Relaxed point defects in PISe2Zn4 (I-42m)

Each is one defect in a periodic cell, named by the atoms that it adds and removes. Nearby atoms may have rearranged, and its site needn't be the most stable one. Unless it was free, the lattice is the bulk crystal's, which may come from another functional.

One interstitial P atom (I6P7Se12Zn24, charge +3), loosely relaxed in r2SCAN:
49
Lattice="2.8889 -8.6666 -5.7476 2.8889 8.6666 -5.7476 8.6666 -2.8889 5.7476" pbc="T T T"
Se 5.821 -2.913 -8.649
Zn 4.174 1.778 -7.606
Zn 7.579 -1.766 -7.346
Zn 4.165 -4.028 -7.211
I 5.783 -5.743 -5.767
P 8.696 -2.913 -5.74
I 5.815 -0.048 -5.725
I 11.559 -0.009 -5.735
P 8.703 2.829 -5.716
I 5.75 5.72 -5.746
P 2.994 2.73 -5.643
P 3.131 0.522 -5.32
Zn 4.212 -7.468 -4.274
Zn 7.473 -4.121 -4.253
Zn 13.326 -4.146 -4.315
Zn 9.924 -1.684 -4.282
Zn 4.271 -1.989 -4.187
Zn 7.526 1.641 -4.191
Zn 4.214 4.068 -4.119
Se 2.935 0.144 -3.023
Se 5.807 -8.662 -2.858
Se 3.004 -5.717 -2.95
Se 11.623 -2.902 -2.928
Se 8.675 -0.1 -2.858
Se 11.55 2.749 -2.86
Se 8.67 -5.726 -2.847
Se 5.861 -2.965 -2.763
Se 5.894 2.891 -2.843
Zn 7.037 -6.999 -1.491
Zn 10.351 -4.524 -1.525
Zn 6.958 -1.176 -1.477
Zn 10.296 1.093 -1.542
Zn 4.622 1.358 -1.476
Zn 7.083 4.571 -1.461
Zn 4.593 -4.597 -1.412
Zn 1.044 -1.452 -1.391
P 11.544 -5.729 0.004
P 0.059 0.05 -0.038
P 5.703 0.004 -0.01
I 8.768 2.796 0
I 8.588 -2.867 0.072
Zn 10.337 -7.026 1.435
Zn 4.548 -1.231 1.52
Zn 6.873 1.301 1.461
Zn 6.942 -4.627 1.584
Zn 9.887 -0.982 1.552
Se 5.797 -2.892 2.872
Se 8.497 0.173 2.99
Zn 7.405 -1.676 4.261

One interstitial P atom (I6P7Se12Zn24, charge -1), relaxed in r2SCAN:
49
Lattice="2.8889 -8.6666 -5.7476 2.8889 8.6666 -5.7476 8.6666 -2.8889 5.7476" pbc="T T T"
Se 5.972 -2.788 -8.652
Zn 4.205 1.72 -7.376
Zn 7.526 -1.524 -7.243
I 5.847 -5.682 -5.789
I 5.772 5.722 -5.77
P 8.681 -2.754 -5.723
I 5.826 0.027 -5.739
P 3.038 2.744 -5.728
P 8.662 2.871 -5.713
Zn 4.178 -7.331 -4.393
Zn 4.229 -1.849 -4.401
Zn 13.35 -4.096 -4.266
Zn 7.432 -4.049 -4.318
Zn 4.125 4.101 -4.256
Zn 9.92 -1.585 -4.188
Zn 7.493 1.689 -4.141
Se 2.938 -5.718 -2.987
Se 5.784 -8.573 -2.931
Se 8.559 -5.65 -2.865
Se 5.793 -2.946 -2.88
Se 11.63 -2.867 -2.918
Se 3.078 -0.323 -2.878
Se 11.574 2.815 -2.898
Se 5.762 2.905 -2.852
Se 8.674 0.02 -2.716
Zn 12.578 -6.688 -2.04
Zn 1.177 -1.295 -1.604
Zn 4.452 1.251 -1.555
Zn 6.873 4.713 -1.584
Zn 6.972 -6.967 -1.502
Zn 4.563 -4.6 -1.494
Zn 10.328 -4.486 -1.541
Zn 6.911 -1.209 -1.54
Zn 9.676 0.726 -0.476
I 8.755 3.316 -0.311
P 11.589 -5.812 -0.179
I 8.705 -8.671 -0.089
P 5.651 0.023 -0.091
I 8.654 -2.886 -0.038
P 0.088 -0.016 -0.036
Zn 10.328 -6.881 1.406
Zn 4.476 -1.174 1.423
Zn 6.644 1.408 1.383
Zn 7.084 -4.622 1.505
Zn 10.72 -1.6 1.474
P 8.816 1.047 1.772
Se 5.68 -2.875 2.717
Se 9.12 -0.736 3.142
Zn 7.305 -1.939 4.229

One interstitial P atom (I6P7Se12Zn24, charge -3), loosely relaxed in r2SCAN:
49
Lattice="2.8889 -8.6666 -5.7476 2.8889 8.6666 -5.7476 8.6666 -2.8889 5.7476" pbc="T T T"
Se 6.136 -2.637 -8.318
Zn 4.023 -3.945 -7.531
Zn 7.819 -1.524 -7.055
Zn 4.308 1.835 -7.044
I 5.806 -5.83 -5.735
P 8.827 -3.012 -5.669
P 3 -2.928 -5.744
I 5.863 0.015 -5.651
I 5.842 5.778 -5.673
P 2.904 8.512 -5.664
P 8.677 2.857 -5.601
Zn 2.425 4.628 -4.353
Zn 4.137 -7.492 -4.253
Zn 7.458 -4.166 -4.225
Zn 10.136 -1.86 -4.229
Zn 4.151 -1.7 -4.227
Zn 13.246 -4.133 -4.074
P 11.885 -6.002 -3.882
Zn 7.467 1.806 -3.936
Se 8.682 -0.265 -3.056
Se 5.444 2.913 -3.138
Se 8.623 -5.83 -2.85
Se 5.905 -8.573 -2.845
Se 3.018 -5.768 -2.813
Se 5.818 -2.929 -2.833
Se 2.932 -0.082 -2.828
Se 11.751 -2.685 -2.656
Zn 10.751 -4.888 -1.914
Zn 6.618 4.539 -1.792
Zn 10.353 0.883 -1.701
Zn 4.679 1.274 -1.565
Zn 7.106 -1.305 -1.458
Zn 7.021 -6.903 -1.41
Zn 4.634 -4.518 -1.354
Zn 1.298 -1.335 -1.427
I 8.565 2.801 -1.306
P 5.936 0.087 -0.066
I 8.747 -8.704 0.027
I 8.687 -3.041 0.009
P 11.462 -0.02 0.064
Zn 4.674 -1.085 1.419
Zn 7.256 1.224 1.43
Zn 10.472 -7.021 1.482
Zn 10.277 -1.382 1.517
Zn 7.015 -4.595 1.649
Se 5.649 -2.821 2.81
Se 8.825 -5.912 2.868
Se 8.623 -0.37 3
Zn 7.408 -1.958 4.294

One interstitial P atom (I6P7Se12Zn24, charge +2, atomic moments summing to 0.6 μB), loosely relaxed in r2SCAN:
49
Lattice="2.8889 -8.6666 -5.7476 2.8889 8.6666 -5.7476 8.6666 -2.8889 5.7476" pbc="T T T"
Se 5.841 -2.888 -8.613
Zn 4.29 1.684 -7.41
Zn 7.594 -1.699 -7.28
Zn 4.156 -4.031 -7.232
I 5.786 -5.741 -5.78
I 5.947 -0.065 -5.794
I 5.768 5.745 -5.755
P 8.742 -2.923 -5.743
I 11.569 -0.009 -5.73
P 8.689 2.823 -5.732
P 3.041 2.808 -5.644
P 2.909 0.627 -5.174
Zn 4.214 -7.468 -4.276
Zn 7.48 -4.1 -4.266
Zn 13.315 -4.124 -4.265
Zn 4.249 -1.825 -4.256
Zn 9.953 -1.7 -4.257
Zn 7.516 1.588 -4.239
Zn 4.224 4.109 -4.096
Se 5.845 -8.668 -2.889
Se 2.998 -5.749 -2.935
Se 8.664 -5.729 -2.862
Se 11.637 -2.885 -2.875
Se 8.697 -0.09 -2.85
Se 2.98 0.042 -2.91
Se 5.901 2.872 -2.86
Se 8.69 5.752 -2.87
Se 5.817 -2.941 -2.843
Se 11.556 2.748 -2.838
Zn 7.038 -7.003 -1.5
Zn 10.356 -4.523 -1.513
Zn 1.09 -1.367 -1.452
Zn 6.92 -1.174 -1.544
Zn 10.305 1.083 -1.475
Zn 4.625 1.349 -1.472
Zn 7.088 4.535 -1.462
Zn 4.604 -4.588 -1.449
P 11.546 -5.744 0.001
I 8.413 -2.96 -0.027
P 0.046 0.032 -0.018
P 5.734 0.009 -0.015
I 8.762 2.817 0.029
Zn 9.689 -1.006 1.324
Zn 10.358 -7.03 1.458
Zn 4.582 -1.248 1.501
Zn 6.883 1.298 1.474
Zn 6.929 -4.679 1.603
Se 8.517 0.13 2.958
Zn 7.402 -1.691 4.276

One interstitial P atom (I6P7Se12Zn24, charge -2, atomic moments summing to 0.6 μB), loosely relaxed in r2SCAN:
49
Lattice="2.8889 -8.6666 -5.7476 2.8889 8.6666 -5.7476 8.6666 -2.8889 5.7476" pbc="T T T"
Se 6.083 -2.699 -8.233
Zn 4.098 -4.129 -7.356
Zn 7.819 -1.531 -7.054
Zn 4.292 1.861 -7.089
P 2.954 -2.918 -5.781
I 5.809 -5.841 -5.727
P 8.852 -3.007 -5.688
I 5.834 0.009 -5.705
P 8.682 2.87 -5.66
I 5.824 5.75 -5.687
P 2.884 8.471 -5.622
Zn 2.587 4.603 -4.336
Zn 4.109 -7.502 -4.244
Zn 7.472 -4.137 -4.248
Zn 10.087 -1.785 -4.237
Zn 4.128 -1.704 -4.245
Zn 7.397 1.729 -4.135
Zn 13.256 -4.124 -3.954
P 11.965 -6.085 -3.911
Se 5.534 2.894 -3.112
Se 8.651 -0.161 -3.05
Se 5.887 -8.607 -2.872
Se 8.626 -5.828 -2.876
Se 2.994 -5.745 -2.857
Se 5.823 -2.904 -2.863
Se 2.935 -0.076 -2.827
Se 11.696 -2.671 -2.674
Zn 10.702 -4.846 -1.921
Zn 6.712 4.534 -1.798
Zn 10.314 0.981 -1.701
Zn 4.71 1.264 -1.553
Zn 7.014 -6.935 -1.45
Zn 7.096 -1.268 -1.468
Zn 4.628 -4.51 -1.41
Zn 1.287 -1.33 -1.419
I 8.639 2.924 -0.956
I 8.731 -8.7 0.001
I 8.701 -3.012 -0.031
P 11.441 -0.014 0.018
P 5.937 0.079 -0.03
Zn 4.64 -1.139 1.387
Zn 10.404 -7.01 1.452
Zn 7.047 -4.554 1.543
Zn 10.299 -1.38 1.505
Zn 7.225 1.172 1.537
Se 8.772 -5.869 2.844
Se 5.702 -2.843 2.79
Se 8.659 -0.376 3.047
Zn 7.401 -1.967 4.348

One interstitial Zn atom (I6P6Se12Zn25, charge +2), relaxed in r2SCAN:
49
Lattice="2.8889 -8.6666 -5.7476 2.8889 8.6666 -5.7476 8.6666 -2.8889 5.7476" pbc="T T T"
Se 5.756 -2.912 -8.631
Zn 4.152 1.657 -7.312
Zn 7.543 -1.502 -7.166
Zn 4.117 -4.129 -7.108
P 8.648 -2.883 -5.753
P 2.919 -8.647 -5.743
I 5.791 -5.786 -5.738
I 5.737 0.021 -5.748
P 2.888 2.87 -5.717
Zn 7.431 -4.103 -4.257
Zn 9.888 -1.655 -4.279
Zn 7.478 1.653 -4.264
Zn 4.31 4.075 -4.292
Zn 4.086 -7.39 -4.24
Zn 13.23 -3.987 -4.207
Zn 4.124 -1.699 -4.221
Se 5.772 -8.626 -2.906
Se 2.879 -5.737 -2.861
Se 8.658 -5.744 -2.863
Se 5.792 -2.894 -2.87
Se 11.528 -2.862 -2.852
Se 8.661 -0.024 -2.885
Se 5.816 2.855 -2.857
Se 11.551 2.884 -2.868
Se 2.913 -0.052 -2.826
Zn 10.374 1.158 -1.625
Zn 6.884 4.691 -1.635
Zn 6.985 -6.97 -1.516
Zn 10.332 -4.558 -1.486
Zn 4.586 -4.55 -1.499
Zn 1.196 -1.238 -1.492
Zn 6.986 -1.229 -1.505
Zn 4.555 1.217 -1.48
Zn 10.186 -10.451 -1.401
I 8.661 -8.657 -0.016
P 5.778 -5.78 -0.004
P 11.538 -5.75 0.026
I 2.884 -2.885 -0.003
I 8.658 -2.897 0.012
P 5.784 -0.005 -0.01
I 8.628 2.954 -0.032
Zn 10.202 1.342 1.399
Zn 10.323 -6.99 1.495
Zn 6.994 -4.584 1.496
Zn 10.377 -1.442 1.48
Zn 4.536 -1.193 1.474
Zn 6.883 1.233 1.537
Se 5.758 -2.88 2.825
Se 8.693 0.015 2.863

I in place of one Se atom (I7P6Se11Zn24, charge +1), relaxed in r2SCAN:
48
Lattice="2.8889 -8.6666 -5.7476 2.8889 8.6666 -5.7476 8.6666 -2.8889 5.7476" pbc="T T T"
Se 5.782 -2.909 -8.622
Se 8.706 -0.042 -8.59
I 5.78 2.882 -8.622
Zn 4.087 -4.112 -7.268
Zn 7.437 -1.704 -7.246
Zn 3.896 1.427 -7.07
I 5.782 -5.764 -5.758
P 2.909 -2.849 -5.778
I 11.537 -0.01 -5.758
P 8.67 -2.894 -5.749
I 5.784 -0.01 -5.736
P 8.699 2.871 -5.719
I 5.769 5.788 -5.73
Zn 4.346 -7.656 -4.431
Zn 13.245 -4.154 -4.258
Zn 9.857 -1.656 -4.251
Zn 7.469 -4.115 -4.249
Zn 4.082 -1.646 -4.232
Zn 7.433 1.692 -4.234
Zn 4.127 4.085 -4.229
Se 8.655 -5.784 -2.878
Se 11.529 -2.932 -2.921
Se 5.814 -2.833 -2.897
Se 2.879 0.02 -2.878
Se 8.669 0.015 -2.889
Se 5.784 2.885 -2.857
Se 8.671 5.775 -2.864
Se 11.522 2.896 -2.841
Zn 6.994 -6.977 -1.518
Zn 10.312 -4.557 -1.519
Zn 1.224 -1.21 -1.531
Zn 7.029 -1.183 -1.495
Zn 4.563 1.216 -1.497
Zn 10.317 1.194 -1.495
Zn 7.008 4.555 -1.488
Zn 4.775 -4.32 -1.321
I 8.666 -2.894 0.005
P 5.779 -0.001 -0.004
P 11.528 0.012 0.033
I 8.667 2.874 0.004
P 11.537 5.742 -0.026
Zn 10.1 -6.797 1.303
Zn 6.995 -4.544 1.523
Zn 4.595 -1.229 1.504
Zn 10.293 -1.201 1.519
Zn 6.985 1.219 1.493
Se 8.64 0.009 2.886
Zn 7.463 -1.671 4.23

I in place of one P atom (I7P5Se12Zn24, charge +2), relaxed in r2SCAN:
48
Lattice="2.8889 -8.6666 -5.7476 2.8889 8.6666 -5.7476 8.6666 -2.8889 5.7476" pbc="T T T"
Se 5.807 -2.939 -8.573
Se 8.716 -0.038 -8.573
Se 5.744 2.94 -8.581
Zn 4.1 -4.122 -7.2
Zn 7.431 -1.656 -7.189
Zn 4.126 1.656 -7.194
P 2.891 -2.871 -5.751
P 8.652 2.88 -5.755
I 5.78 -5.791 -5.735
P 8.652 -2.897 -5.731
I 5.789 0.009 -5.748
I 11.561 -0.029 -5.745
I 5.75 5.781 -5.741
Zn 4.156 -1.677 -4.283
Zn 7.455 -4.09 -4.205
Zn 9.833 -1.665 -4.236
Zn 7.453 1.674 -4.24
Zn 4.099 4.059 -4.24
Zn 4.371 -7.191 -3.954
Zn 12.943 -4.379 -3.94
Se 8.667 -5.777 -2.871
Se 5.776 -2.877 -2.869
Se 2.944 0.037 -2.926
Se 8.66 0.009 -2.875
Se 11.509 2.834 -2.932
Se 5.785 2.896 -2.875
Se 8.601 5.735 -2.937
Se 11.502 -2.853 -2.816
Zn 1.487 -1.491 -1.825
Zn 7.024 -6.965 -1.484
Zn 10.291 -4.564 -1.464
Zn 4.59 -4.526 -1.49
Zn 6.991 -1.206 -1.518
Zn 4.6 1.234 -1.502
Zn 10.328 1.179 -1.501
Zn 6.951 4.563 -1.488
I 8.654 -2.879 -0.003
P 5.794 0.013 -0.01
P 11.549 -0.002 -0.001
I 8.671 2.905 -0.021
Zn 10.342 -7.004 1.446
Zn 7.008 -4.539 1.424
Zn 4.546 -1.206 1.438
Zn 10.316 -1.245 1.446
Zn 6.978 1.265 1.476
Se 8.698 0.048 2.825
Zn 7.177 -1.417 3.923
I 8.668 -2.897 5.739

I in place of one P atom (I7P5Se12Zn24, charge +1, atomic moments summing to 0.5 μB), relaxed in r2SCAN:
48
Lattice="2.8889 -8.6666 -5.7476 2.8889 8.6666 -5.7476 8.6666 -2.8889 5.7476" pbc="T T T"
Se 5.831 -2.957 -8.569
Se 8.74 -0.077 -8.576
Se 5.712 2.957 -8.583
Zn 4.101 -4.115 -7.213
Zn 7.438 -1.666 -7.187
Zn 4.107 1.669 -7.205
I 5.78 -5.793 -5.758
I 5.788 0.018 -5.759
P 8.657 -2.898 -5.719
I 11.569 -0.03 -5.734
I 5.75 5.786 -5.741
Zn 4.155 -1.675 -4.29
Zn 7.455 -4.092 -4.2
Zn 9.827 -1.658 -4.223
Zn 7.475 1.701 -4.239
Zn 4.106 4.05 -4.224
Zn 4.394 -7.17 -3.898
Zn 12.961 -4.362 -3.9
Se 8.665 -5.784 -2.879
Se 5.769 -2.884 -2.879
Se 2.941 0.029 -2.935
Se 8.643 0.014 -2.882
Se 11.491 2.841 -2.931
Se 5.792 2.879 -2.88
Se 8.6 5.717 -2.929
Se 11.481 -2.833 -2.817
Zn 1.468 -1.484 -1.823
Zn 7.02 -6.988 -1.504
Zn 10.293 -4.563 -1.481
Zn 4.573 -4.536 -1.51
Zn 6.983 -1.213 -1.528
Zn 4.598 1.219 -1.516
Zn 10.328 1.168 -1.516
Zn 6.935 4.557 -1.494
P 5.772 -5.782 -0.033
P 11.552 -5.761 -0.008
I 8.653 -2.883 0.002
I 0.005 0.004 -0.005
P 5.795 0.008 -0.014
P 11.546 0.006 0.005
I 8.684 2.912 -0.031
Zn 6.994 -4.549 1.438
Zn 10.338 -6.972 1.478
Zn 4.581 -1.217 1.46
Zn 10.323 -1.226 1.472
Zn 6.988 1.269 1.464
Se 8.692 0.056 2.822
Zn 7.181 -1.428 3.919

I in place of one Zn atom (I7P6Se12Zn23, charge +1), loosely relaxed in r2SCAN:
48
Lattice="2.8889 -8.6666 -5.7476 2.8889 8.6666 -5.7476 8.6666 -2.8889 5.7476" pbc="T T T"
Se 5.773 -2.875 -8.638
Se 8.964 -0.347 -8.489
Se 5.434 3.204 -8.456
Zn 4.137 -4.101 -7.225
Zn 7.422 -1.803 -7.168
Zn 3.965 1.642 -7.154
I 5.917 -5.668 -5.919
I 5.797 0.026 -5.798
P 8.721 -2.927 -5.701
Zn 7.448 -4.146 -4.262
Zn 4.123 -1.643 -4.281
Zn 9.894 -1.64 -4.253
Zn 7.479 1.684 -4.304
Zn 13.085 -4.233 -4.216
Zn 4.108 4.095 -4.222
I 3.873 -7.647 -3.873
Se 8.668 -5.809 -2.893
Se 5.788 -2.872 -2.923
Se 11.541 -2.872 -2.883
Se 2.927 0.032 -2.897
Se 8.699 0.034 -2.918
Se 5.838 2.898 -2.928
Zn 7.036 -1.206 -1.57
Zn 10.338 -10.247 -1.519
Zn 7.052 -7.032 -1.52
Zn 4.57 -4.472 -1.515
Zn 10.312 -4.54 -1.535
Zn 1.342 -1.183 -1.535
Zn 10.334 1.225 -1.499
Zn 4.601 1.271 -1.517
Zn 6.996 4.554 -1.513
P 5.778 -5.789 -0.093
P 5.825 -0.003 -0.066
I 8.715 -8.655 0.039
P 11.563 -5.72 -0.044
I 2.886 -2.859 0.029
I 8.668 -2.88 -0.025
I 8.631 2.846 -0.012
P 11.412 5.625 -0.049
P 11.484 0.027 0.065
Zn 10.229 -6.78 1.439
Zn 7 -4.565 1.414
Zn 4.761 -1.334 1.416
Zn 10.278 -1.224 1.531
Zn 6.979 1.19 1.495
Se 8.615 -5.675 2.921
Se 5.87 -2.946 2.898
Se 8.659 0.027 2.9

I in place of one Zn atom (I7P6Se12Zn23, charge -1), loosely relaxed in r2SCAN:
48
Lattice="2.8889 -8.6666 -5.7476 2.8889 8.6666 -5.7476 8.6666 -2.8889 5.7476" pbc="T T T"
Se 5.802 -2.894 -8.555
Se 5.503 3.391 -8.122
Zn 7.625 -1.643 -7.276
Zn 4.178 -4.178 -7.141
Zn 4.035 1.681 -7.129
I 5.943 -5.76 -5.8
I 5.807 0.005 -5.78
P 2.911 -2.913 -5.715
P 8.71 -2.903 -5.71
I 11.582 -0.015 -5.719
I 5.763 5.882 -5.59
I 3.145 -7.339 -4.382
Zn 7.482 -4.153 -4.253
Zn 4.16 -1.683 -4.252
Zn 7.489 1.661 -4.283
Zn 13.174 -4.26 -4.208
Zn 9.954 -1.69 -4.239
Zn 4.078 4.108 -4.218
Se 8.55 5.692 -2.968
Se 5.832 -2.884 -2.867
Se 2.951 -0.012 -2.872
Se 8.707 -0.013 -2.887
Se 5.809 2.856 -2.915
Se 11.476 2.898 -2.875
Se 5.916 -8.693 -2.84
Se 8.692 -5.8 -2.843
Se 11.565 -2.92 -2.819
Zn 1.36 -1.317 -1.579
Zn 7.032 -7.083 -1.487
Zn 10.365 -4.597 -1.481
Zn 7.049 -1.216 -1.511
Zn 4.624 1.238 -1.471
Zn 10.335 1.209 -1.464
Zn 6.962 4.515 -1.491
Zn 4.639 -4.459 -1.4
P 11.283 5.373 -0.3
P 5.835 -5.806 -0.025
I 8.678 -2.927 0.03
P 5.822 -0.037 -0.004
I 8.566 2.776 0.024
P 11.449 -0.018 0.112
Zn 10.307 -6.939 1.547
Zn 6.97 -4.587 1.507
Zn 4.581 -1.158 1.541
Zn 10.252 -1.243 1.603
Zn 6.978 1.157 1.559
Se 8.621 -0.051 2.993
Zn 7.291 -1.806 4.116

Se in place of one Zn atom (I6P6Se13Zn23, charge +2), relaxed in r2SCAN:
48
Lattice="2.8889 -8.6666 -5.7476 2.8889 8.6666 -5.7476 8.6666 -2.8889 5.7476" pbc="T T T"
Se 5.757 -2.894 -8.664
Se 8.646 -0.147 -8.564
Se 5.65 2.854 -8.596
Zn 4.064 -4.077 -7.274
Zn 7.327 -1.752 -7.177
Zn 4.017 1.561 -7.169
I 6.007 -5.546 -5.974
P 8.698 -2.88 -5.758
I 11.538 0.001 -5.751
P 8.662 2.865 -5.766
I 5.78 5.756 -5.759
P 2.884 -2.887 -5.734
P 14.394 -2.908 -5.69
I 5.764 -0.021 -5.735
P 2.884 2.904 -5.737
Se 4.132 -7.372 -4.406
Zn 7.47 1.639 -4.265
Zn 7.502 -4.062 -4.195
Zn 4.102 -1.676 -4.236
Zn 9.856 -1.649 -4.221
Zn 4.137 4.074 -4.24
Zn 13.122 -4.159 -4.145
Se 8.668 -5.788 -2.886
Se 5.786 -2.882 -2.879
Se 11.5 -2.906 -2.855
Se 2.906 0.022 -2.865
Se 8.665 0.004 -2.861
Se 5.841 2.885 -2.908
Se 11.541 2.943 -2.819
Zn 10.307 -10.238 -1.527
Zn 7 -6.965 -1.536
Zn 10.296 -4.58 -1.465
Zn 4.62 -4.54 -1.517
Zn 1.327 -1.216 -1.496
Zn 7.011 -1.227 -1.482
Zn 4.629 1.217 -1.541
Zn 10.33 1.217 -1.494
Zn 7.013 4.545 -1.502
I 8.671 -2.893 0.009
P 5.783 -0.001 -0.001
I 8.686 2.906 0.013
Zn 10.242 -6.923 1.469
Zn 7.002 -4.552 1.463
Zn 4.604 -1.269 1.469
Zn 10.339 -1.231 1.49
Zn 6.99 1.21 1.501
Se 5.816 -2.898 2.897
Se 8.683 0.001 2.874

Se in place of one Zn atom (I6P6Se13Zn23, charge +1, atomic moments summing to 0.7 μB), relaxed in r2SCAN:
48
Lattice="2.8889 -8.6666 -5.7476 2.8889 8.6666 -5.7476 8.6666 -2.8889 5.7476" pbc="T T T"
Se 5.775 -2.887 -8.627
Se 8.803 -0.231 -8.592
Se 5.549 3.017 -8.582
Zn 4.109 -4.103 -7.231
Zn 7.423 -1.744 -7.202
Zn 4.018 1.631 -7.182
I 5.933 -5.647 -5.898
I 5.781 0.005 -5.781
P 8.709 -2.895 -5.728
P 14.364 -2.935 -5.695
Zn 4.109 -1.662 -4.255
Zn 7.468 1.66 -4.291
Se 3.981 -7.51 -4.178
Zn 13.132 -4.175 -4.156
Zn 7.472 -4.109 -4.243
Zn 9.884 -1.633 -4.247
Zn 4.124 4.098 -4.235
Se 8.666 -5.796 -2.885
Se 5.784 -2.884 -2.898
Se 11.522 -2.879 -2.861
Se 2.909 0.024 -2.864
Se 8.683 0.023 -2.888
Se 5.834 2.892 -2.909
Se 11.522 2.97 -2.817
Zn 6.994 -7.027 -1.559
Zn 10.319 -10.26 -1.501
Zn 10.307 -4.56 -1.501
Zn 4.567 -4.542 -1.539
Zn 1.306 -1.186 -1.483
Zn 7.022 -1.221 -1.531
Zn 4.608 1.249 -1.512
Zn 10.332 1.226 -1.49
Zn 7.007 4.556 -1.504
P 5.775 -5.803 -0.067
I 8.668 -8.652 0.006
P 11.552 -5.751 -0.011
I 2.888 -2.889 -0.003
I 8.664 -2.89 -0.003
P 5.816 -0.002 -0.031
P 11.524 0.019 0.037
I 8.667 2.887 0.015
Zn 6.994 -4.58 1.445
Zn 4.688 -1.303 1.446
Zn 10.23 -6.859 1.464
Zn 10.317 -1.229 1.511
Zn 6.994 1.206 1.503
Se 5.848 -2.93 2.895
Se 8.674 0.001 2.896

P in place of one I atom (I5P7Se12Zn24, charge -2), relaxed in r2SCAN:
48
Lattice="2.8889 -8.6666 -5.7476 2.8889 8.6666 -5.7476 8.6666 -2.8889 5.7476" pbc="T T T"
P 5.782 -0.004 -11.475
Se 5.791 -2.878 -8.582
Se 8.655 -0.012 -8.59
Se 5.771 2.876 -8.581
Zn 4.082 -4.063 -7.26
Zn 7.181 -1.403 -6.907
Zn 4.381 1.406 -6.905
P 8.642 -2.839 -5.785
P 2.926 2.847 -5.779
I 5.78 -5.783 -5.748
P 2.932 -2.847 -5.706
P 5.783 0.001 -5.736
P 8.627 2.855 -5.724
I 5.78 5.769 -5.747
Zn 4.382 -1.407 -4.573
Zn 7.185 1.415 -4.578
Zn 4.107 -7.437 -4.209
Zn 7.477 -4.054 -4.243
Zn 13.232 -4.117 -4.203
Zn 9.881 -1.724 -4.214
Zn 4.043 4.09 -4.212
Se 8.671 -5.78 -2.882
Se 5.772 -2.875 -2.912
Se 2.897 -0.019 -2.912
Se 8.652 0.002 -2.925
Se 5.78 2.872 -2.921
Se 11.562 2.885 -2.856
Se 11.581 -2.879 -2.837
Zn 4.623 -4.584 -1.554
Zn 4.558 1.218 -1.552
Zn 6.96 -6.973 -1.518
Zn 10.391 -4.586 -1.519
Zn 1.243 -1.19 -1.501
Zn 7 -1.222 -1.55
Zn 10.351 1.136 -1.538
Zn 6.91 4.578 -1.55
I 8.683 -8.651 0.015
I 8.652 -2.915 0.006
P 5.774 -0.005 -0.029
I 8.662 2.889 -0.016
Zn 10.409 -6.982 1.536
Zn 6.963 -4.602 1.517
Zn 4.522 -1.187 1.489
Zn 10.369 -1.212 1.503
Zn 6.989 1.21 1.482
Se 5.766 -2.88 2.868
Se 8.657 -0.008 2.88
Zn 7.435 -1.676 4.277

P in place of one I atom (I5P7Se12Zn24, charge -1, atomic moments summing to 0.6 μB), relaxed in r2SCAN:
48
Lattice="2.8889 -8.6666 -5.7476 2.8889 8.6666 -5.7476 8.6666 -2.8889 5.7476" pbc="T T T"
P 5.783 0.001 -11.486
Se 5.781 -2.869 -8.594
Se 8.654 -0.003 -8.597
Se 5.781 2.868 -8.584
Zn 4.084 -4.068 -7.259
Zn 7.184 -1.374 -7.013
Zn 4.393 1.399 -7.017
P 8.608 -2.809 -5.764
P 2.96 2.812 -5.754
I 5.78 -5.773 -5.746
P 2.933 -2.849 -5.707
P 5.777 -0.004 -5.699
P 8.631 2.849 -5.72
I 5.775 5.764 -5.739
Zn 7.199 1.426 -4.557
Zn 4.359 -1.421 -4.543
Zn 4.111 -7.437 -4.231
Zn 7.459 -4.059 -4.228
Zn 13.225 -4.113 -4.233
Zn 9.877 -1.698 -4.208
Zn 4.076 4.096 -4.209
Se 8.673 -5.774 -2.887
Se 5.762 -2.875 -2.9
Se 2.901 -0.027 -2.901
Se 8.655 0.002 -2.903
Se 5.78 2.873 -2.903
Se 11.569 2.877 -2.855
Se 8.653 5.792 -2.868
Se 11.574 -2.892 -2.844
Zn 10.389 1.119 -1.556
Zn 6.902 4.603 -1.558
Zn 6.973 -6.971 -1.515
Zn 4.613 -4.575 -1.533
Zn 10.371 -4.587 -1.508
Zn 1.249 -1.201 -1.496
Zn 6.997 -1.233 -1.53
Zn 4.547 1.22 -1.53
I 8.677 -8.652 0.02
I 8.647 -2.919 0.021
P 5.768 -0.007 -0.022
I 8.665 2.881 -0.029
Zn 10.402 -6.98 1.53
Zn 6.957 -4.605 1.526
Zn 4.527 -1.206 1.484
Zn 10.365 -1.229 1.52
Zn 6.989 1.209 1.479
Se 8.666 0 2.871
Zn 7.44 -1.66 4.273

P in place of one Zn atom (I6P7Se12Zn23, charge +3), relaxed in r2SCAN:
48
Lattice="2.8889 -8.6666 -5.7476 2.8889 8.6666 -5.7476 8.6666 -2.8889 5.7476" pbc="T T T"
P 5.816 0.058 -11.379
Se 5.751 -2.956 -8.654
Se 8.457 0.089 -8.73
Se 5.837 2.685 -8.736
Zn 4.028 -4.101 -7.298
Zn 7.241 -1.724 -7.203
Zn 4.005 1.484 -7.208
P 8.64 -2.869 -5.817
I 11.483 0.002 -5.792
P 2.94 2.907 -5.799
I 5.724 -5.845 -5.66
P 2.904 -2.891 -5.746
I 5.745 -0.016 -5.72
P 8.645 2.877 -5.694
P 4.1 -7.436 -4.269
Zn 9.796 -1.648 -4.254
Zn 4.155 4.061 -4.261
Zn 7.496 -4.042 -4.219
Zn 4.084 -1.682 -4.216
Zn 7.422 1.646 -4.207
Zn 13.174 -4.153 -4.125
Se 8.686 -5.757 -2.912
Se 5.803 -2.86 -2.882
Se 11.482 -2.917 -2.91
Se 2.892 0.023 -2.869
Se 8.671 0.015 -2.862
Se 5.781 2.898 -2.845
Zn 10.343 -10.211 -1.472
Zn 7.041 -6.821 -1.497
Zn 10.309 -4.568 -1.467
Zn 4.722 -4.498 -1.484
Zn 1.325 -1.197 -1.469
Zn 7.03 -1.205 -1.475
Zn 4.605 1.177 -1.542
Zn 10.339 1.226 -1.505
Zn 7.018 4.548 -1.495
I 2.917 -2.911 -0.02
I 8.669 -2.897 0.01
P 5.818 0.044 0.002
I 8.724 2.939 0.003
Zn 10.182 -6.907 1.381
Zn 4.711 -1.355 1.378
Zn 10.384 -1.238 1.43
Zn 7.024 -4.546 1.508
Zn 7.045 1.234 1.505
Se 8.716 -0.028 2.844
Se 8.69 -5.731 2.938
Se 5.833 -2.88 2.939
